Relaxed structures from a DFT study of these cases:
- bis(ethylbenzene)molybdenum adsorbed on a full inhibitor layer of acetylacetone (enol) (bound by Hacac + NH2* → C5H7O2* + NH3; 3.4 per nm²) on amorphous Si3N4 with 4.3 NH2 and 4.3 NH per nm²
- the reaction [C5H7O2]* + Mo(PhEt)2 → [C5H7O2]Mo(PhEt)* + PhEt (Mo(PhEt)2 = bis(ethylbenzene)molybdenum) at a full inhibitor layer of acetylacetone (enol) (bound by Hacac + NH2* → C5H7O2* + NH3; 3.4 per nm²) on amorphous Si3N4 with 4.3 NH2 and 4.3 NH per nm²
- the reaction Mo(PhEt)2 → Mo(PhEt)* + PhEt (Mo(PhEt)2 = bis(ethylbenzene)molybdenum) at a full inhibitor layer of acetylacetone (enol) (bound by Hacac + NH2* → C5H7O2* + NH3; 3.4 per nm²) on amorphous Si3N4 with 4.3 NH2 and 4.3 NH per nm²
- bis(ethylbenzene)molybdenum adsorbed on a full inhibitor layer of acetylacetone (enol) (bound by Hacac + NH2* → C5H7O2* + NH3; 3.4 per nm²), less one molecule per cell, on amorphous Si3N4 with 4.3 NH2 and 4.3 NH per nm²
- the reaction [C5H7O2]* + Mo(PhEt)2 → [C5H7O2]Mo(PhEt)* + PhEt (Mo(PhEt)2 = bis(ethylbenzene)molybdenum) at a full inhibitor layer of acetylacetone (enol) (bound by Hacac + NH2* → C5H7O2* + NH3; 3.4 per nm²), less one molecule per cell, on amorphous Si3N4 with 4.3 NH2 and 4.3 NH per nm²
- the reaction Mo(PhEt)2 → Mo(PhEt)* + PhEt (Mo(PhEt)2 = bis(ethylbenzene)molybdenum) at a full inhibitor layer of acetylacetone (enol) (bound by Hacac + NH2* → C5H7O2* + NH3; 3.4 per nm²), less one molecule per cell, on amorphous Si3N4 with 4.3 NH2 and 4.3 NH per nm²

They can include metastable forms and reference structures, such as a clean host or a free molecule. Learned potentials proposed many of the starting structures, and made any amorphous part.

A slab (C20H48N42O8Si31), relaxed in r2SCAN+rVV10 with the first 39 atoms held:
149
Lattice="10.7284 0 0 0.5929 10.8538 0 0 0 27.5" pbc="T T F"
H 2.188 4.547 6
H 5.754 2.33 6.18
H 10.494 4.261 6.169
H 3.997 7.335 6.398
H 6.981 8.052 6.417
H 3.483 2.948 6.589
H 6.258 10.457 6.727
H 5.228 4.859 6.786
Si 1.007 4.577 6.898
H 1.956 8.568 7.009
H 10.335 1.802 7.178
N 3.734 6.919 7.282
Si 5.192 1.868 7.478
N 3.711 2.662 7.536
N 8.811 6.255 7.483
H 2.967 10.382 7.474
N 5.474 0.144 7.553
H 8.732 0.884 7.605
H 11.187 8.916 7.608
N 0.959 6.191 7.706
Si 7.428 7.49 7.714
N 8.138 0.096 7.828
Si 4.791 5.75 7.882
Si 2.231 7.385 7.867
N 10.335 8.554 8.019
N 1.193 3.546 8.275
Si 10.277 6.88 8.401
N 3.258 10.443 8.433
Si 10.619 2.415 8.501
N 6.178 6.616 8.522
Si 6.697 0.455 8.707
N 6.376 2.136 8.839
Si 2.889 3.427 8.774
Si 9.291 9.658 8.783
Si 8.696 4.95 8.914
N 7.897 8.588 8.904
N 9.094 3.269 8.985
N 3.942 4.813 9.137
N 2.371 7.853 9.543
Si 2.264 0.798 9.612
N 0.544 1.133 9.552
Si 3.49 9.263 9.635
Si 7.495 3.025 9.836
N 9.793 5.968 9.785
N 7.277 4.738 9.899
N 3.067 2.274 10.006
N 4.989 8.639 10.015
Si 6.648 8.921 10.045
Si 6.429 6.201 10.215
N 7.118 10.532 10.349
N 9.662 10.51 10.316
Si 3.933 5.099 10.824
N 3.43 10.57 10.803
Si 10.543 0.256 10.895
Si 1.969 7.075 11.108
N 7.052 7.586 11.093
N 5.018 6.29 11.244
N 2.317 5.343 11.327
N 7.774 2.427 11.443
Si 10.027 5.755 11.446
Si 8.444 10.346 11.518
Si 3.668 2.453 11.619
N 4.66 3.792 11.594
Si 4.712 7.954 11.631
N 0.98 9.685 11.642
N 11.11 7.056 11.736
N 10.517 4.108 11.766
N 3.045 7.99 12.139
N 4.755 1.269 12.198
N 10.509 1.363 12.25
Si 9.432 2.763 12.271
Si 1.414 4.228 12.337
Si 4.397 10.702 12.251
Si 10.657 8.566 12.434
N 8.974 8.863 12.375
Si 6.454 1.722 12.527
H 5.112 4.057 12.458
N 8.735 6.036 12.537
Si 7.936 7.518 12.524
N 2.231 2.712 12.6
N 5.304 9.286 12.589
N 7.422 0.392 12.92
Si 2.164 9.345 12.871
Si 1.286 1.371 13.206
H 8.529 5.277 13.184
N 2.959 10.829 13.309
H 5.334 9.084 13.59
O 6.213 2.853 13.726
H 7.765 10.666 13.713
N 9.027 3.265 13.837
H 3.541 6.115 13.848
O 1.151 4.848 13.893
O 6.998 7.595 13.915
N 0.891 8.748 13.886
H 3.782 4.374 14.098
H 9.737 3.753 14.38
H 6.171 5.24 14.385
H 8.527 2.649 14.459
C 3.411 5.295 14.559
H 1.034 8.007 14.562
O 0.737 1.635 14.743
C 1.978 5.121 14.898
C 6.341 3.2 15.004
O 4.4 8.14 14.969
H 9.316 8.482 15.033
O 5.686 0.278 15.13
H 9.243 6.721 15.132
H 9.092 0.976 15.166
C 6.587 4.655 15.205
H 7.665 4.83 15.24
C 7.349 7.715 15.2
H 3.999 5.51 15.445
H 10.572 10.365 15.416
H 3.324 1.041 15.484
H 3.034 2.772 15.461
C 8.801 7.645 15.513
C 9.306 0.215 15.914
C 1.331 1.571 15.951
C 2.791 1.851 15.991
O 9.961 4.728 16.026
C 4.999 8.103 16.046
C 5.973 0.955 16.12
C 6.282 2.367 16.074
H 6.17 4.999 16.149
C 1.549 5.214 16.189
C 6.422 7.895 16.183
H 8.977 10.571 16.208
H 8.977 7.703 16.586
C 10.954 4.956 16.715
H 2.321 5.432 16.917
H 3.148 1.927 17.017
H 6.453 2.847 17.03
C 9.957 0.807 17.135
C 0.61 1.275 17.056
H 3.259 7.782 17.234
H 6.822 7.927 17.188
C 4.205 8.321 17.314
H 3.956 9.385 17.381
C 5.993 0.363 17.505
H 6.316 10.167 17.473
H 6.992 0.481 17.942
H 1.108 1.373 18.013
O 9.367 0.818 18.212
H 5.299 0.905 18.152
C 10.84 4.973 18.221
H 4.733 8.03 18.221
H 9.818 4.755 18.518
H 0.42 5.945 18.615
H 0.78 4.226 18.655

A slab (C28H58MoN42O8Si31), relaxed in r2SCAN+rVV10 with the first 39 atoms held:
168
Lattice="10.7284 0 0 0.5929 10.8538 0 0 0 32.5" pbc="T T F"
H 2.188 4.547 6
H 5.754 2.33 6.18
H 10.494 4.261 6.169
H 3.997 7.335 6.398
H 6.981 8.052 6.418
H 3.483 2.948 6.589
H 6.258 10.457 6.727
H 5.228 4.859 6.786
Si 1.007 4.577 6.898
H 1.956 8.568 7.009
H 10.335 1.802 7.179
N 3.734 6.919 7.282
Si 5.192 1.868 7.478
N 3.711 2.662 7.536
N 8.811 6.255 7.483
H 2.967 10.382 7.474
N 5.474 0.144 7.553
H 8.732 0.884 7.606
H 11.187 8.916 7.608
N 0.959 6.191 7.706
Si 7.428 7.49 7.714
N 8.138 0.096 7.828
Si 4.791 5.75 7.882
Si 2.231 7.385 7.867
N 10.335 8.554 8.019
N 1.193 3.546 8.275
Si 10.277 6.88 8.401
N 3.258 10.443 8.433
Si 10.619 2.415 8.501
N 6.178 6.616 8.522
Si 6.697 0.455 8.707
N 6.376 2.136 8.839
Si 2.889 3.427 8.774
Si 9.291 9.658 8.783
Si 8.696 4.95 8.914
N 7.897 8.588 8.904
N 9.094 3.269 8.985
N 3.942 4.813 9.137
N 2.371 7.853 9.543
Si 2.264 0.798 9.612
N 0.543 1.133 9.553
Si 3.491 9.263 9.633
Si 7.495 3.025 9.833
N 9.793 5.969 9.785
N 7.277 4.739 9.899
N 3.068 2.274 10.005
N 4.989 8.635 10.015
Si 6.648 8.919 10.046
Si 6.429 6.201 10.216
N 7.116 10.531 10.347
N 9.662 10.511 10.317
Si 3.93 5.1 10.825
N 3.434 10.569 10.799
Si 10.545 0.255 10.898
Si 1.967 7.079 11.112
N 7.056 7.585 11.095
N 5.017 6.291 11.246
N 2.315 5.346 11.333
N 7.775 2.426 11.438
Si 10.029 5.756 11.445
Si 8.442 10.345 11.515
Si 3.663 2.455 11.621
N 4.657 3.793 11.596
Si 4.709 7.955 11.632
N 0.98 9.683 11.64
N 11.108 7.058 11.74
N 10.516 4.108 11.763
N 3.044 7.992 12.144
N 4.753 1.271 12.198
Si 4.398 10.7 12.247
N 10.509 1.363 12.254
Si 9.434 2.763 12.262
Si 1.411 4.23 12.344
Si 10.656 8.569 12.441
N 8.974 8.866 12.38
Si 6.451 1.725 12.517
H 5.097 4.062 12.465
N 8.738 6.034 12.537
Si 7.942 7.518 12.526
N 2.228 2.716 12.599
N 5.309 9.285 12.587
N 7.411 0.391 12.913
Si 2.161 9.35 12.876
Si 1.289 1.374 13.215
H 8.518 5.271 13.174
N 2.962 10.831 13.299
H 5.332 9.083 13.589
O 6.221 2.851 13.721
H 7.741 10.661 13.698
N 9.02 3.247 13.833
O 1.132 4.836 13.903
H 3.486 6.104 13.878
O 7.028 7.6 13.929
N 0.883 8.769 13.892
H 3.797 4.375 14.157
H 8.568 2.581 14.441
H 9.736 3.727 14.371
H 6.139 5.254 14.354
C 3.384 5.289 14.598
H 1.016 8.059 14.6
H 9.457 0.358 14.707
O 0.809 1.625 14.778
C 1.96 5.042 14.928
C 6.301 3.218 14.993
O 4.404 8.184 14.975
H 9.269 6.684 15.076
O 5.704 0.282 15.155
H 3.445 1.361 15.228
C 6.554 4.673 15.177
H 7.636 4.834 15.2
C 7.363 7.692 15.221
H 9.374 8.432 15.345
H 3.954 5.534 15.489
C 8.805 7.53 15.591
C 9.134 0.38 15.746
H 8.803 10.669 15.849
C 1.432 1.076 15.865
H 8.936 1.428 16.007
C 5.003 8.1 16.047
C 5.989 0.978 16.131
C 2.818 1.545 16.104
C 6.211 2.403 16.077
O 9.938 4.578 16.114
H 6.149 5.029 16.122
C 1.554 4.952 16.224
C 6.43 7.901 16.185
H 2.829 2.624 16.294
C 0.786 0.21 16.693
C 0.275 4.481 16.722
H 8.867 7.309 16.676
C 10.747 10.666 16.666
H 3.258 1.032 16.958
H 6.349 2.904 17.028
H 2.339 5.074 16.961
H 3.165 8.29 17.132
H 6.825 7.913 17.193
C 4.228 8.191 17.342
C 6.118 0.376 17.511
H 6.683 10.145 17.459
H 1.957 10.675 17.525
O 10.324 9.842 17.56
H 0.693 2.736 17.842
H 4.568 9.053 17.924
H 7.056 0.686 17.98
C 0.327 3.75 18.041
H 4.409 7.307 17.962
H 8.239 5.081 18.058
H 5.308 0.74 18.151
H 6.727 5.936 18.297
H 10.059 3.671 18.472
Mo 9.613 8.357 18.584
H 1.019 4.213 18.746
C 7.609 5.554 18.82
H 6.686 8.109 19.311
H 6.638 3.683 19.387
C 8.342 6.704 19.457
C 7.712 7.97 19.634
H 10.197 5.609 19.683
C 7.176 4.512 19.854
C 9.687 6.539 19.887
C 8.418 9.055 20.243
H 7.945 10.028 20.322
H 8.043 4.099 20.374
C 10.406 7.617 20.477
H 6.525 4.959 20.608
H 0.718 7.488 20.746
C 9.761 8.872 20.689
H 10.323 9.71 21.082

A slab (C28H58MoN42O8Si31), relaxed in r2SCAN+rVV10 with the first 39 atoms held:
168
Lattice="10.7284 0 0 0.5929 10.8538 0 0 0 32.5" pbc="T T F"
H 2.188 4.547 6
H 5.754 2.33 6.18
H 10.494 4.261 6.169
H 3.997 7.335 6.398
H 6.981 8.052 6.418
H 3.483 2.948 6.589
H 6.258 10.457 6.727
H 5.228 4.859 6.786
Si 1.007 4.577 6.898
H 1.956 8.568 7.009
H 10.335 1.802 7.179
N 3.734 6.919 7.282
Si 5.192 1.868 7.478
N 3.711 2.662 7.536
N 8.811 6.255 7.483
H 2.967 10.382 7.474
N 5.474 0.144 7.553
H 8.732 0.884 7.606
H 11.187 8.916 7.608
N 0.959 6.191 7.706
Si 7.428 7.49 7.714
N 8.138 0.096 7.828
Si 4.791 5.75 7.882
Si 2.231 7.385 7.867
N 10.335 8.554 8.019
N 1.193 3.546 8.275
Si 10.277 6.88 8.401
N 3.258 10.443 8.433
Si 10.619 2.415 8.501
N 6.178 6.616 8.522
Si 6.697 0.455 8.707
N 6.376 2.136 8.839
Si 2.889 3.427 8.774
Si 9.291 9.658 8.783
Si 8.696 4.95 8.914
N 7.897 8.588 8.904
N 9.094 3.269 8.985
N 3.942 4.813 9.137
N 2.371 7.853 9.543
Si 2.265 0.798 9.612
N 0.544 1.134 9.552
Si 3.491 9.263 9.634
Si 7.495 3.025 9.835
N 9.794 5.968 9.784
N 7.276 4.738 9.898
N 3.067 2.275 10.007
N 4.989 8.636 10.014
Si 6.648 8.92 10.044
Si 6.428 6.2 10.215
N 7.116 10.532 10.347
N 9.661 10.513 10.316
Si 3.93 5.099 10.825
N 3.435 10.57 10.799
Si 10.544 0.256 10.896
Si 1.968 7.077 11.11
N 7.054 7.584 11.092
N 5.017 6.291 11.245
N 2.315 5.344 11.331
N 7.775 2.428 11.442
Si 10.029 5.755 11.446
Si 8.441 10.347 11.516
Si 3.662 2.454 11.624
N 4.657 3.793 11.596
Si 4.71 7.954 11.63
N 0.981 9.682 11.636
N 11.108 7.057 11.738
N 10.515 4.108 11.768
N 3.044 7.991 12.142
N 4.754 1.272 12.203
Si 4.398 10.701 12.249
N 10.509 1.362 12.253
Si 9.435 2.761 12.269
Si 1.412 4.228 12.344
Si 10.656 8.569 12.435
N 8.973 8.865 12.375
Si 6.453 1.728 12.522
H 5.101 4.062 12.463
N 8.736 6.034 12.535
Si 7.939 7.517 12.522
N 2.227 2.713 12.605
N 5.307 9.285 12.586
N 7.412 0.392 12.915
Si 2.162 9.349 12.872
Si 1.287 1.37 13.221
H 8.524 5.277 13.18
N 2.963 10.828 13.302
H 5.332 9.081 13.588
O 6.225 2.86 13.722
H 7.748 10.664 13.704
N 9.029 3.239 13.845
H 3.504 6.1 13.831
O 1.141 4.841 13.903
O 7.014 7.596 13.918
N 0.883 8.768 13.886
H 3.804 4.373 14.141
H 9.749 3.717 14.379
H 6.152 5.271 14.35
H 8.595 2.559 14.452
C 3.402 5.299 14.567
H 1.017 8.056 14.593
H 9.522 0.22 14.752
O 0.78 1.613 14.774
C 1.979 5.067 14.913
C 6.311 3.235 14.992
O 4.412 8.175 14.984
H 9.401 8.372 15.068
O 5.714 0.301 15.171
C 6.571 4.689 15.17
H 7.653 4.842 15.181
H 9.216 6.617 15.18
C 7.372 7.725 15.202
H 3.429 1.274 15.272
H 3.98 5.558 15.448
C 8.817 7.573 15.535
C 9.107 0.266 15.756
H 8.86 10.43 15.836
C 1.396 1.15 15.905
H 8.715 1.279 15.912
C 5.998 1.002 16.142
C 2.797 1.596 16.104
C 6.22 2.427 16.08
O 9.98 4.576 16.134
H 6.176 5.05 16.118
C 5.024 8.145 16.051
H 2.851 2.688 16.156
C 1.587 5.012 16.216
C 6.454 7.962 16.176
H 8.962 7.618 16.62
C 0.319 4.553 16.746
C 0.721 0.38 16.816
C 10.703 10.807 16.805
H 2.381 5.157 16.939
H 3.208 1.181 17.025
H 6.36 2.932 17.029
H 3.196 8.369 17.143
H 6.863 8.016 17.177
C 4.262 8.292 17.349
C 6.129 0.411 17.527
H 6.642 10.183 17.487
H 1.284 0.099 17.701
H 4.592 9.189 17.88
O 10.243 10.167 17.862
H 7.093 0.68 17.968
H 0.764 2.918 18.012
H 4.457 7.443 18.012
C 0.386 3.94 18.125
H 8.557 5.464 18.082
H 5.355 0.821 18.182
H 6.987 6.206 18.3
H 10.121 3.884 18.567
H 1.074 4.474 18.782
C 7.86 5.832 18.843
Mo 9.676 8.768 19.035
H 6.987 3.864 19.178
H 6.752 8.276 19.494
C 8.478 6.957 19.626
C 7.434 4.679 19.753
H 10.386 5.963 19.861
C 7.748 8.152 19.903
C 9.797 6.825 20.145
H 8.29 4.275 20.297
H 6.705 5.015 20.494
C 8.332 9.197 20.683
H 7.798 10.129 20.82
C 10.4 7.865 20.902
H 0.701 7.777 21.221
C 9.661 9.054 21.185
H 10.137 9.876 21.702

A slab (C31H63MoN43O6Si31), relaxed in r2SCAN+rVV10 with the first 39 atoms held:
175
Lattice="10.7284 0 0 0.5929 10.8538 0 0 0 30" pbc="T T F"
H 2.188 4.547 6
H 5.754 2.33 6.18
H 10.494 4.261 6.169
H 3.997 7.335 6.398
H 6.981 8.052 6.418
H 3.483 2.948 6.589
H 6.258 10.457 6.727
H 5.228 4.859 6.786
Si 1.007 4.577 6.898
H 1.956 8.568 7.009
H 10.335 1.802 7.178
N 3.734 6.919 7.282
Si 5.192 1.868 7.478
N 3.711 2.662 7.536
N 8.811 6.255 7.483
H 2.967 10.382 7.474
N 5.474 0.144 7.553
H 8.732 0.884 7.606
H 11.187 8.916 7.608
N 0.959 6.191 7.706
Si 7.428 7.49 7.714
N 8.138 0.096 7.828
Si 4.791 5.75 7.882
Si 2.231 7.385 7.867
N 10.335 8.554 8.019
N 1.193 3.546 8.275
Si 10.277 6.88 8.401
N 3.258 10.443 8.433
Si 10.619 2.415 8.501
N 6.178 6.616 8.522
Si 6.697 0.455 8.707
N 6.376 2.136 8.839
Si 2.889 3.427 8.774
Si 9.291 9.658 8.783
Si 8.696 4.95 8.914
N 7.897 8.588 8.904
N 9.094 3.269 8.985
N 3.942 4.813 9.137
N 2.371 7.853 9.543
Si 2.266 0.795 9.613
N 0.549 1.14 9.55
Si 3.49 9.26 9.63
Si 7.498 3.024 9.846
N 9.782 5.977 9.794
N 7.276 4.739 9.897
N 3.074 2.266 10.001
N 4.986 8.623 9.998
Si 6.643 8.924 10.038
Si 6.427 6.197 10.218
N 7.107 10.534 10.338
N 9.65 10.545 10.299
Si 3.936 5.088 10.828
N 3.432 10.56 10.803
Si 10.533 0.271 10.882
Si 1.969 7.074 11.104
N 7.036 7.591 11.105
N 2.315 5.344 11.312
N 5.016 6.284 11.25
N 7.789 2.446 11.462
Si 10.017 5.765 11.454
Si 8.436 10.361 11.5
Si 3.667 2.446 11.619
N 4.65 3.785 11.597
Si 4.721 7.948 11.618
N 0.978 9.686 11.592
N 0.387 7.054 11.748
N 10.497 4.122 11.803
N 3.047 7.999 12.135
N 4.741 1.264 12.233
N 10.497 1.36 12.25
Si 9.426 2.764 12.301
Si 1.418 4.231 12.322
N 8.986 8.876 12.309
Si 4.382 10.706 12.258
Si 10.653 8.582 12.408
H 5.147 3.974 12.466
N 8.704 6.038 12.543
Si 7.954 7.547 12.52
Si 6.457 1.748 12.558
N 2.218 2.713 12.58
N 5.265 9.28 12.585
Si 2.145 9.368 12.832
N 7.386 0.365 12.904
Si 1.274 1.381 13.2
N 2.942 10.835 13.306
H 8.873 5.595 13.441
H 5.817 9.284 13.433
H 7.8 10.645 13.723
N 6.201 2.86 13.833
H 3.615 6.325 13.822
N 9.05 3.119 13.943
O 1.199 4.893 13.857
N 0.871 8.799 13.862
O 7.182 7.862 13.966
H 3.804 4.602 14.149
H 6.375 5.334 14.051
H 7.068 3.248 14.199
H 9.669 3.787 14.396
H 8.995 2.296 14.531
H 0.994 8.067 14.55
H 5.576 2.546 14.565
C 3.412 5.536 14.554
O 0.737 1.666 14.727
C 1.947 5.463 14.783
C 6.66 5.772 15.01
C 6.539 7.243 14.957
H 2.997 3.048 15.194
H 7.703 5.501 15.203
O 6.132 10.214 15.236
H 9.724 0.32 15.447
H 3.39 1.353 15.409
O 9.813 5.607 15.431
H 3.931 5.779 15.477
C 2.826 2.188 15.841
H 6.05 5.345 15.802
C 1.376 1.864 15.904
C 1.373 6.019 15.889
C 5.805 7.941 15.867
C 5.556 9.367 15.926
C 10.682 6.132 16.132
H 8.236 1.026 16.173
H 3.512 9.782 16.308
C 9.221 0.587 16.373
H 7.198 3.215 16.443
H 2.042 6.474 16.61
H 5.314 7.337 16.619
H 3.219 2.408 16.832
C 4.454 9.787 16.87
H 9.606 10.521 16.93
C 0.67 1.83 17.063
H 10.588 8.037 17.09
H 4.615 10.804 17.22
C 10.018 1.496 17.257
H 5.418 1.647 17.296
C 10.282 7.006 17.296
H 9.204 6.975 17.435
C 6.826 3.313 17.457
H 4.345 9.109 17.717
H 8.193 9.077 17.857
H 1.184 2.174 17.953
C 5.859 2.381 17.961
H 8.262 4.848 17.96
H 10.788 6.698 18.214
O 9.443 1.97 18.285
C 7.428 4.258 18.323
H 6.762 9.883 18.454
C 7.66 9.347 18.773
H 6.659 7.411 18.913
H 10.378 9.383 19.059
H 3.352 1.92 19.195
Mo 7.668 2.212 19.171
C 5.384 2.517 19.307
H 4.453 0.6 19.465
C 7.269 8.075 19.53
C 8.502 10.269 19.614
C 7.105 4.257 19.712
C 9.893 10.125 19.684
C 4.246 1.635 19.763
H 8.16 7.521 19.837
C 6.021 3.438 20.168
H 7.585 4.95 20.391
H 6.705 8.317 20.433
C 10.061 0.091 20.511
C 7.257 0.318 20.489
H 1.005 10.85 20.527
H 6.192 0.215 20.65
C 3.907 1.686 21.246
H 5.753 3.467 21.216
C 9.437 1.077 21.271
C 8.031 1.176 21.312
H 3.08 1.01 21.469
H 3.605 2.69 21.547
H 4.754 1.394 21.871
H 10.029 1.745 21.886
H 7.552 1.776 22.075

A slab (C31H63MoN43O6Si31), relaxed in r2SCAN+rVV10 with the first 39 atoms held:
175
Lattice="10.7284 0 0 0.5929 10.8538 0 0 0 30" pbc="T T F"
H 2.188 4.547 6
H 5.754 2.33 6.18
H 10.494 4.261 6.169
H 3.997 7.335 6.398
H 6.981 8.052 6.418
H 3.483 2.948 6.589
H 6.258 10.457 6.727
H 5.228 4.859 6.786
Si 1.007 4.577 6.898
H 1.956 8.568 7.009
H 10.335 1.802 7.178
N 3.734 6.919 7.282
Si 5.192 1.868 7.478
N 3.711 2.662 7.536
N 8.811 6.255 7.483
H 2.967 10.382 7.474
N 5.474 0.144 7.553
H 8.732 0.884 7.606
H 11.187 8.916 7.608
N 0.959 6.191 7.706
Si 7.428 7.49 7.714
N 8.138 0.096 7.828
Si 4.791 5.75 7.882
Si 2.231 7.385 7.867
N 10.335 8.554 8.019
N 1.193 3.546 8.275
Si 10.277 6.88 8.401
N 3.258 10.443 8.433
Si 10.619 2.415 8.501
N 6.178 6.616 8.522
Si 6.697 0.455 8.707
N 6.376 2.136 8.839
Si 2.889 3.427 8.774
Si 9.291 9.658 8.783
Si 8.696 4.95 8.914
N 7.897 8.588 8.904
N 9.094 3.269 8.985
N 3.942 4.813 9.137
N 2.371 7.853 9.543
N 0.55 1.139 9.547
Si 2.268 0.797 9.615
Si 3.49 9.26 9.631
Si 7.498 3.026 9.843
N 9.782 5.976 9.791
N 7.274 4.74 9.892
N 3.067 2.272 10.011
N 4.985 8.623 9.997
Si 6.641 8.925 10.035
Si 6.424 6.196 10.216
N 7.106 10.535 10.336
N 9.652 10.544 10.296
Si 3.935 5.086 10.83
N 3.435 10.561 10.805
Si 10.536 0.269 10.877
Si 1.972 7.074 11.103
N 7.029 7.594 11.104
N 5.015 6.283 11.249
N 2.315 5.343 11.319
Si 10.019 5.761 11.449
N 7.791 2.455 11.457
Si 8.438 10.361 11.496
Si 3.659 2.448 11.635
N 4.642 3.787 11.613
Si 4.727 7.949 11.62
N 0.983 9.683 11.581
N 0.388 7.052 11.743
N 10.501 4.12 11.801
N 3.052 7.999 12.132
N 4.741 1.267 12.242
N 10.498 1.359 12.244
Si 9.426 2.762 12.295
Si 1.416 4.235 12.335
N 8.986 8.873 12.305
Si 4.383 10.709 12.262
Si 10.655 8.581 12.397
H 5.129 3.982 12.486
N 8.7 6.028 12.531
Si 7.958 7.538 12.51
Si 6.465 1.755 12.557
N 2.212 2.716 12.609
N 5.26 9.281 12.596
Si 2.15 9.369 12.826
N 7.4 0.374 12.893
Si 1.261 1.377 13.209
N 2.94 10.84 13.308
H 8.901 5.626 13.443
H 5.856 9.301 13.415
H 7.809 10.656 13.712
N 6.212 2.862 13.841
H 3.584 6.244 13.786
N 0.875 8.802 13.845
N 9.062 3.086 13.943
O 1.183 4.908 13.863
O 7.183 7.83 13.955
H 6.244 5.356 14.136
H 7.092 3.221 14.21
H 9.636 3.797 14.389
H 3.757 4.6 14.408
H 9.068 2.257 14.524
H 5.616 2.503 14.576
C 3.35 5.59 14.632
H 0.984 8.1 14.565
O 0.701 1.604 14.752
C 1.876 5.528 14.797
C 6.564 7.274 14.991
C 6.592 5.798 15.072
O 6.417 10.247 15.129
H 10.391 10.542 15.067
H 3.35 1.875 15.232
H 7.625 5.469 15.222
O 9.731 5.616 15.296
H 3.824 5.995 15.522
H 2.495 3.302 15.827
C 1.366 1.503 15.927
H 5.985 5.428 15.895
C 1.241 6.116 15.857
C 5.956 8.055 15.93
H 8.779 0.756 16.042
C 2.66 2.236 16.005
C 10.537 6.191 16.036
C 5.884 9.502 15.957
C 9.977 10.695 16.063
H 9.31 9.871 16.317
H 1.868 6.621 16.582
H 5.477 7.529 16.747
H 4.026 10.205 16.699
H 9.02 7.386 16.936
C 0.87 0.81 16.985
H 3.123 2.112 16.982
C 5.057 10.103 17.06
C 11.041 10.821 17.107
C 10.014 7.013 17.185
H 4.835 0.246 17.296
H 10.663 7.841 17.468
H 1.474 0.839 17.886
H 5.038 9.486 17.957
H 9.913 6.362 18.059
O 10.906 10.149 18.181
H 7.209 0.485 18.261
H 2.94 8.569 18.523
H 7.354 8.999 18.456
H 8.79 2.324 18.781
H 1.504 6.607 18.852
C 7.859 0.424 19.127
H 3.06 0.006 19.264
C 8.745 1.445 19.417
C 2.722 8.902 19.536
C 7.617 8.922 19.516
H 8.204 8.004 19.624
C 1.518 6.692 19.942
C 8.468 10.1 19.897
C 3.061 10.228 19.914
H 5.707 8.004 20.04
Mo 0.889 10.077 20.092
H 2.236 4.656 20.232
H 3.518 5.874 20.152
H 0.506 6.458 20.289
C 1.862 8.098 20.331
H 5.765 9.745 20.311
C 6.35 8.825 20.366
C 9.629 1.34 20.503
C 2.507 5.675 20.516
H 10.271 2.177 20.752
C 9.248 10.042 21.053
C 2.666 10.706 21.212
C 9.501 0.265 21.428
H 6.599 8.659 21.415
H 2.352 0.85 21.528
H 2.533 5.73 21.606
C 1.482 8.6 21.629
H 9.144 9.193 21.719
C 1.978 9.838 22.094
H 0.853 7.99 22.268
H 9.858 0.358 22.444
H 1.663 10.207 23.062
